Relaxed structures from a DFT study of interstitial Cu at the 90° Shockley partial in Si (Fd-3m)

They can include metastable forms and reference structures, such as a clean host or a free molecule. Learned potentials proposed many of the starting structures, and made any amorphous part.

The defect in the dipole's cell (CuSi576, net moment 1 μB), relaxed in r2SCAN:
577
Lattice="18.8602 -18.9094 0.0129 21.0645 18.9094 -0.0214 0 0 15.3992" pbc="T T T"
Si 19.64 -16.152 0.018
Si 21.828 -15.35 0.019
Si 15.069 -13 0.014
Si 21.738 -12.993 0.014
Si 17.29 -12.207 0.016
Si 23.922 -12.163 0.013
Si 10.554 -9.859 0.016
Si 17.258 -9.843 0.013
Si 23.898 -9.822 0.009
Si 19.483 -9.06 0.012
Si 19.512 -6.703 0.012
Si 26.126 -6.7 0.002
Si 8.26 -5.884 0.01
Si 15.071 -5.897 0.006
Si 21.736 -5.917 0.01
Si 28.338 -5.933 0.024
Si 21.835 -3.564 0.01
Si 28.386 -3.587 0.039
Si 15.169 -3.532 0.005
Si 3.68 -2.759 0.019
Si 17.442 -2.759 0.006
Si 24.063 -2.782 0.005
Si 17.738 -0.41 0.015
Si 1.081 0.394 0.029
Si 19.975 0.395 -0.003
Si 20.262 2.744 0.008
Si 34.013 2.7 0.016
Si 7.339 2.789 0.002
Si 13.745 2.892 0.018
Si 22.513 3.539 0.008
Si 36.222 3.546 0.002
Si 15.955 3.601 0.009
Si 16.017 5.937 0.01
Si 22.621 5.898 0.005
Si 29.368 5.865 0.018
Si 18.227 6.706 0.004
Si 24.864 6.675 0.008
Si 31.619 6.653 -0.002
Si 24.894 9.043 0.004
Si 11.643 9.061 -0.009
Si 18.249 9.052 0.005
Si 13.849 9.82 0.025
Si 20.457 9.845 -0.001
Si 27.128 9.828 0.014
Si 20.423 12.201 -0.004
Si 27.104 12.204 0.001
Si 16.022 12.932 -0.009
Si 22.631 12.992 -0.005
Si 22.537 15.351 -0.008
Si 18.107 16.129 -0.011
Si 30.598 -2.857 0.149
Si 3.347 -0.4 0.08
Si 7.629 0.426 0.072
Si 29.338 3.46 0.065
Si 13.828 12.152 0.057
Si 13.349 0.61 0.264
Si 31.124 -0.61 0.65
Si 11.135 0.615 1.256
Si 33.337 -0.607 1.661
Si 11.72 -3.426 1.806
Si 10.578 2.866 1.761
Si 16.322 -16.149 1.941
Si 18.523 -15.347 1.943
Si 18.422 -12.991 1.938
Si 25.024 -12.961 1.923
Si 13.899 -12.254 1.938
Si 20.629 -12.202 1.937
Si 13.894 -9.862 1.93
Si 20.595 -9.846 1.934
Si 27.186 -9.821 1.908
Si 16.133 -9.064 1.94
Si 29.404 -9.097 1.927
Si 9.432 -9.042 1.942
Si 22.803 -9.047 1.936
Si 29.399 -6.776 1.934
Si 16.166 -6.688 1.942
Si 22.829 -6.699 1.934
Si 9.436 -6.637 1.93
Si 18.412 -5.911 1.939
Si 25.044 -5.917 1.928
Si 11.688 -5.825 1.869
Si 25.131 -3.567 1.931
Si 4.834 -3.536 1.948
Si 18.516 -3.547 1.943
Si 33.748 -2.897 1.925
Si 20.765 -2.756 1.933
Si 14.057 -2.703 1.909
Si 21.031 -0.402 1.921
Si 27.587 -0.434 1.896
Si 23.293 0.387 1.883
Si 37.712 0.401 1.915
Si 23.618 2.732 1.923
Si 4.075 2.759 1.934
Si 16.969 2.751 1.938
Si 32.738 3.39 1.933
Si 19.195 3.542 1.935
Si 25.914 3.487 1.932
Si 6.226 3.606 1.905
Si 12.712 3.728 1.922
Si 32.724 5.804 1.921
Si 19.299 5.897 1.93
Si 25.991 5.865 1.922
Si 12.735 6.035 1.932
Si 14.951 6.735 1.936
Si 21.523 6.693 1.929
Si 8.342 6.766 1.863
Si 28.267 9.031 1.938
Si 14.954 9.062 1.946
Si 21.557 9.053 1.927
Si 17.154 9.842 1.93
Si 23.781 9.843 1.926
Si 17.119 12.184 1.929
Si 23.756 12.208 1.923
Si 19.31 12.984 1.922
Si 25.979 13.007 1.926
Si 19.213 15.335 1.915
Si 21.397 16.14 1.916
Si 21.083 18.499 1.926
Si 31.592 -6.013 2.018
Si 27.345 -2.792 1.961
Si 7.057 -2.707 1.956
Si 14.53 -0.375 2.011
Si 4.478 0.412 2.001
Si 16.748 0.397 1.963
Si 30.393 2.651 2.039
Si 28.249 6.633 1.963
Si 31.574 -3.687 2.083
Si 6.792 -0.341 2.107
Si 29.789 0.345 2.306
Si 11.234 -0.343 3.463
Si 34.253 0.335 3.676
Si 9.468 3.682 3.696
Si 26.088 -9.072 3.841
Si 12.777 -9.033 3.847
Si 12.792 -6.633 3.825
Si 10.66 -2.65 3.754
Si 24.287 -0.412 3.832
Si 36.566 -0.42 3.782
Si 1.103 0.402 3.846
Si 26.501 0.368 3.791
Si 33.988 2.702 3.83
Si 13.686 2.781 3.829
Si 22.523 3.536 3.848
Si 36.211 3.531 3.836
Si 22.63 5.9 3.849
Si 9.45 6.006 3.765
Si 24.877 6.68 3.844
Si 24.911 9.057 3.845
Si 20.414 12.19 3.848
Si 27.147 12.253 3.847
Si 22.621 12.982 3.846
Si 22.52 15.339 3.84
Si 18.108 16.143 3.836
Si 19.646 -16.148 3.869
Si 21.832 -15.345 3.87
Si 15.064 -13.012 3.858
Si 21.734 -12.994 3.863
Si 17.288 -12.216 3.861
Si 23.926 -12.197 3.858
Si 10.548 -9.871 3.863
Si 17.262 -9.851 3.859
Si 23.889 -9.854 3.857
Si 19.487 -9.064 3.859
Si 19.519 -6.704 3.858
Si 26.09 -6.745 3.852
Si 28.305 -6.041 3.855
Si 15.054 -5.873 3.865
Si 21.743 -5.909 3.857
Si 8.323 -5.804 3.864
Si 28.326 -3.734 3.865
Si 21.845 -3.555 3.854
Si 34.816 -3.613 3.878
Si 15.126 -3.496 3.871
Si 8.311 -3.389 3.854
Si 3.655 -2.768 3.864
Si 24.071 -2.765 3.852
Si 17.419 -2.747 3.869
Si 3.335 -0.408 3.87
Si 17.717 -0.398 3.927
Si 13.431 0.423 3.902
Si 19.986 0.393 3.88
Si 20.272 2.744 3.857
Si 26.988 2.694 3.886
Si 7.295 2.891 3.857
Si 15.903 3.549 3.858
Si 29.359 5.822 3.914
Si 15.994 5.901 3.859
Si 31.609 6.635 3.854
Si 18.21 6.683 3.854
Si 11.642 6.772 3.853
Si 18.239 9.033 3.851
Si 11.637 9.091 3.859
Si 13.856 9.814 3.877
Si 20.446 9.834 3.852
Si 27.15 9.86 3.855
Si 13.84 12.137 3.907
Si 16.019 12.953 3.861
Si 30.461 -2.869 4.016
Si 29.324 3.424 3.983
Si 7.703 0.601 4.124
Si 29.903 -0.618 4.521
Si 9.907 0.606 5.124
Si 27.694 -0.618 5.527
Si 10.445 2.85 5.629
Si 11.71 -3.436 5.74
Si 33.416 -0.433 5.71
Si 37.696 0.392 5.704
Si 8.356 6.746 5.715
Si 21.102 18.507 5.742
Si 16.3 -16.157 5.786
Si 18.507 -15.359 5.792
Si 18.413 -13 5.79
Si 25.023 -12.946 5.797
Si 13.941 -12.208 5.783
Si 20.621 -12.21 5.789
Si 20.586 -9.855 5.787
Si 13.915 -9.832 5.771
Si 27.193 -9.83 5.761
Si 16.15 -9.05 5.782
Si 22.794 -9.063 5.781
Si 29.398 -9.066 5.795
Si 9.43 -9.048 5.789
Si 16.18 -6.683 5.779
Si 22.815 -6.716 5.784
Si 29.395 -6.744 5.803
Si 9.434 -6.647 5.786
Si 31.6 -6.003 5.84
Si 18.424 -5.909 5.783
Si 25.026 -5.946 5.778
Si 11.681 -5.833 5.764
Si 4.818 -3.552 5.78
Si 18.531 -3.551 5.782
Si 25.087 -3.611 5.782
Si 27.296 -2.9 5.772
Si 20.78 -2.755 5.782
Si 33.703 -2.796 5.781
Si 7.027 -2.71 5.771
Si 14.018 -2.697 5.82
Si 21.06 -0.406 5.795
Si 4.318 0.406 5.822
Si 23.298 0.4 5.778
Si 16.954 2.745 5.787
Si 23.6 2.749 5.783
Si 4.079 2.77 5.783
Si 19.19 3.534 5.779
Si 25.873 3.527 5.785
Si 32.859 3.507 5.787
Si 6.235 3.628 5.801
Si 12.658 3.582 5.755
Si 12.703 5.928 5.763
Si 19.297 5.893 5.778
Si 25.973 5.893 5.78
Si 32.785 5.88 5.775
Si 14.917 6.69 5.784
Si 21.524 6.684 5.775
Si 28.229 6.665 5.808
Si 14.938 9.029 5.796
Si 21.556 9.045 5.774
Si 28.259 9.05 5.786
Si 17.145 9.812 5.776
Si 23.781 9.831 5.771
Si 17.121 12.154 5.77
Si 23.751 12.197 5.767
Si 19.306 12.984 5.77
Si 25.971 12.993 5.769
Si 19.216 15.341 5.763
Si 21.404 16.144 5.765
Si 31.576 -3.679 5.888
Si 6.527 -0.376 5.883
Si 14.265 -0.336 5.949
Si 16.587 0.404 5.85
Si 30.637 2.678 5.888
Si 31.231 0.368 6.163
Si 9.814 -0.374 7.31
Si 26.772 0.332 7.542
Si 10.408 -2.682 7.597
Si 24.451 -0.413 7.644
Si 34.516 0.368 7.6
Si 9.464 3.674 7.588
Si 9.441 5.997 7.642
Si 19.64 -16.152 7.718
Si 21.828 -15.35 7.719
Si 15.072 -12.998 7.714
Si 21.738 -12.993 7.714
Si 17.293 -12.204 7.717
Si 23.922 -12.163 7.713
Si 10.55 -9.865 7.716
Si 17.262 -9.839 7.713
Si 23.898 -9.822 7.709
Si 12.786 -9.053 7.698
Si 19.488 -9.055 7.712
Si 26.105 -9.04 7.687
Si 12.815 -6.668 7.675
Si 19.519 -6.694 7.713
Si 26.126 -6.701 7.703
Si 8.26 -5.884 7.71
Si 15.071 -5.898 7.706
Si 21.746 -5.905 7.71
Si 28.338 -5.933 7.725
Si 28.382 -3.588 7.734
Si 34.811 -3.638 7.679
Si 8.185 -3.511 7.698
Si 15.169 -3.532 7.706
Si 21.852 -3.546 7.712
Si 3.679 -2.759 7.719
Si 17.443 -2.759 7.707
Si 24.087 -2.755 7.705
Si 17.74 -0.41 7.716
Si 36.725 -0.414 7.662
Si 1.082 0.395 7.728
Si 19.98 0.394 7.701
Si 20.261 2.743 7.708
Si 27.025 2.692 7.669
Si 34.017 2.704 7.714
Si 7.339 2.789 7.702
Si 13.744 2.893 7.718
Si 29.332 3.435 7.742
Si 22.511 3.54 7.708
Si 36.225 3.547 7.704
Si 15.954 3.602 7.708
Si 29.363 5.831 7.718
Si 16.016 5.937 7.71
Si 22.619 5.899 7.705
Si 31.61 6.643 7.698
Si 11.645 6.739 7.684
Si 18.227 6.706 7.704
Si 24.862 6.678 7.706
Si 24.893 9.045 7.702
Si 11.642 9.062 7.692
Si 18.249 9.052 7.704
Si 13.85 9.817 7.721
Si 20.457 9.845 7.698
Si 27.128 9.83 7.712
Si 13.829 12.148 7.749
Si 20.423 12.201 7.695
Si 27.103 12.205 7.7
Si 16.021 12.936 7.686
Si 22.631 12.992 7.694
Si 22.537 15.351 7.691
Si 18.106 16.131 7.686
Si 30.596 -2.859 7.849
Si 3.348 -0.4 7.78
Si 7.629 0.426 7.772
Si 13.347 0.611 7.964
Si 31.138 -0.615 8.345
Si 11.134 0.615 8.956
Si 33.337 -0.613 9.357
Si 11.72 -3.425 9.506
Si 10.578 2.866 9.461
Si 16.323 -16.149 9.641
Si 18.524 -15.347 9.644
Si 18.423 -12.99 9.639
Si 25.024 -12.961 9.623
Si 13.898 -12.256 9.637
Si 20.63 -12.2 9.637
Si 13.894 -9.863 9.63
Si 20.597 -9.844 9.634
Si 27.185 -9.821 9.609
Si 16.133 -9.064 9.64
Si 29.402 -9.095 9.629
Si 9.432 -9.041 9.643
Si 22.805 -9.044 9.636
Si 29.397 -6.774 9.636
Si 16.167 -6.688 9.642
Si 22.834 -6.693 9.634
Si 9.436 -6.637 9.63
Si 18.414 -5.91 9.639
Si 25.049 -5.91 9.628
Si 11.688 -5.824 9.569
Si 25.141 -3.557 9.632
Si 4.833 -3.536 9.648
Si 18.52 -3.546 9.643
Si 33.753 -2.902 9.622
Si 20.771 -2.755 9.635
Si 14.057 -2.703 9.609
Si 21.051 -0.404 9.619
Si 27.609 -0.424 9.588
Si 23.325 0.387 9.573
Si 37.711 0.4 9.612
Si 23.622 2.737 9.621
Si 4.075 2.759 9.634
Si 16.968 2.752 9.638
Si 32.733 3.386 9.63
Si 19.195 3.542 9.636
Si 25.912 3.494 9.615
Si 6.226 3.606 9.605
Si 12.712 3.728 9.622
Si 32.723 5.801 9.62
Si 19.299 5.897 9.63
Si 25.99 5.87 9.62
Si 12.735 6.036 9.631
Si 14.95 6.736 9.635
Si 21.523 6.693 9.629
Si 8.341 6.766 9.563
Si 28.267 9.033 9.635
Si 14.954 9.063 9.645
Si 21.556 9.053 9.627
Si 17.154 9.842 9.628
Si 23.781 9.843 9.626
Si 17.119 12.184 9.624
Si 23.756 12.208 9.623
Si 19.31 12.984 9.621
Si 25.979 13.008 9.625
Si 19.212 15.335 9.612
Si 21.397 16.14 9.614
Si 21.082 18.499 9.624
Si 31.597 -6.029 9.711
Si 27.358 -2.782 9.662
Si 7.057 -2.707 9.656
Si 14.529 -0.375 9.71
Si 4.478 0.412 9.7
Si 16.747 0.398 9.663
Si 30.385 2.652 9.725
Si 28.249 6.636 9.654
Si 31.586 -3.71 9.766
Si 6.791 -0.341 9.807
Si 29.81 0.346 9.996
Si 11.234 -0.343 11.163
Si 34.253 0.33 11.372
Si 9.468 3.682 11.396
Si 26.089 -9.069 11.541
Si 12.778 -9.031 11.547
Si 12.793 -6.632 11.525
Si 10.659 -2.65 11.454
Si 24.305 -0.411 11.533
Si 36.567 -0.421 11.481
Si 1.102 0.402 11.545
Si 26.517 0.384 11.484
Si 33.983 2.695 11.527
Si 13.686 2.781 11.528
Si 22.526 3.536 11.548
Si 36.207 3.527 11.536
Si 22.631 5.9 11.549
Si 9.45 6.006 11.465
Si 24.878 6.681 11.545
Si 24.911 9.058 11.546
Si 20.414 12.19 11.547
Si 27.147 12.253 11.546
Si 22.62 12.982 11.546
Si 22.519 15.339 11.54
Si 18.11 16.141 11.535
Si 19.647 -16.148 11.569
Si 21.832 -15.344 11.57
Si 15.063 -13.015 11.558
Si 21.734 -12.994 11.563
Si 17.287 -12.217 11.561
Si 23.926 -12.195 11.558
Si 10.55 -9.869 11.563
Si 17.261 -9.852 11.559
Si 23.89 -9.852 11.557
Si 19.486 -9.064 11.559
Si 19.52 -6.705 11.559
Si 26.093 -6.741 11.553
Si 28.305 -6.031 11.559
Si 15.054 -5.872 11.564
Si 21.744 -5.908 11.558
Si 8.323 -5.804 11.563
Si 28.335 -3.721 11.571
Si 21.85 -3.555 11.556
Si 34.822 -3.622 11.572
Si 15.127 -3.495 11.57
Si 8.31 -3.389 11.554
Si 3.654 -2.768 11.564
Si 24.077 -2.762 11.553
Si 17.42 -2.746 11.568
Si 3.334 -0.408 11.57
Si 17.722 -0.397 11.623
Si 13.43 0.424 11.602
Si 19.993 0.392 11.574
Si 20.275 2.743 11.557
Si 26.986 2.706 11.575
Si 7.294 2.891 11.557
Si 15.903 3.551 11.558
Si 29.361 5.837 11.606
Si 15.994 5.902 11.559
Si 31.611 6.638 11.552
Si 18.21 6.684 11.553
Si 11.642 6.771 11.553
Si 18.238 9.034 11.55
Si 11.637 9.091 11.559
Si 13.857 9.812 11.578
Si 20.446 9.834 11.552
Si 27.15 9.861 11.553
Si 13.842 12.134 11.608
Si 16.021 12.947 11.558
Si 30.488 -2.901 11.699
Si 29.313 3.444 11.66
Si 7.703 0.601 11.823
Si 29.959 -0.65 12.171
Si 9.907 0.606 12.824
Si 27.743 -0.572 13.217
Si 10.445 2.85 13.328
Si 11.711 -3.435 13.439
Si 33.449 -0.453 13.414
Si 37.694 0.391 13.404
Si 8.356 6.747 13.415
Si 21.101 18.507 13.442
Si 16.298 -16.159 13.486
Si 18.507 -15.359 13.492
Si 18.412 -13 13.489
Si 25.023 -12.946 13.496
Si 13.937 -12.213 13.482
Si 20.622 -12.209 13.488
Si 20.588 -9.853 13.487
Si 13.913 -9.835 13.47
Si 27.194 -9.83 13.461
Si 16.148 -9.053 13.481
Si 22.797 -9.059 13.481
Si 29.399 -9.065 13.495
Si 9.431 -9.046 13.489
Si 16.179 -6.685 13.478
Si 22.82 -6.711 13.484
Si 29.396 -6.742 13.503
Si 9.435 -6.645 13.485
Si 31.603 -6.007 13.543
Si 18.422 -5.911 13.481
Si 25.033 -5.934 13.478
Si 11.682 -5.832 13.463
Si 4.818 -3.553 13.48
Si 18.529 -3.552 13.48
Si 25.103 -3.594 13.483
Si 27.318 -2.867 13.484
Si 20.777 -2.758 13.481
Si 33.716 -2.812 13.481
Si 7.027 -2.71 13.47
Si 14.018 -2.697 13.519
Si 21.058 -0.408 13.492
Si 4.318 0.406 13.521
Si 16.589 0.404 13.547
Si 23.292 0.398 13.47
Si 16.956 2.746 13.486
Si 23.604 2.745 13.484
Si 4.079 2.77 13.483
Si 19.192 3.535 13.478
Si 25.874 3.527 13.478
Si 32.856 3.495 13.487
Si 6.235 3.628 13.501
Si 12.659 3.582 13.455
Si 12.703 5.927 13.463
Si 19.297 5.894 13.477
Si 25.976 5.893 13.481
Si 32.78 5.875 13.473
Si 14.916 6.691 13.485
Si 21.525 6.684 13.475
Si 28.229 6.672 13.501
Si 14.937 9.031 13.499
Si 21.556 9.045 13.474
Si 28.259 9.055 13.485
Si 17.145 9.812 13.476
Si 23.782 9.831 13.472
Si 17.122 12.153 13.472
Si 23.751 12.196 13.468
Si 19.306 12.983 13.47
Si 25.972 12.992 13.469
Si 19.216 15.341 13.464
Si 21.403 16.144 13.466
Si 31.585 -3.684 13.592
Si 6.526 -0.376 13.583
Si 14.266 -0.336 13.647
Si 30.605 2.682 13.562
Si 31.246 0.352 13.838
Cu 28.921 1.109 14.588
Si 9.814 -0.375 15.01
Si 10.409 -2.682 15.296
Si 26.694 0.325 15.272
Si 34.521 0.368 15.307
Si 9.464 3.674 15.288
Si 9.441 5.997 15.342
Si 12.788 -9.049 15.397
Si 26.105 -9.039 15.386
Si 12.817 -6.666 15.374
Si 34.813 -3.642 15.387
Si 8.185 -3.511 15.398
Si 24.378 -0.45 15.355
Si 36.729 -0.416 15.365
Si 27.015 2.697 15.37
Si 11.646 6.738 15.383
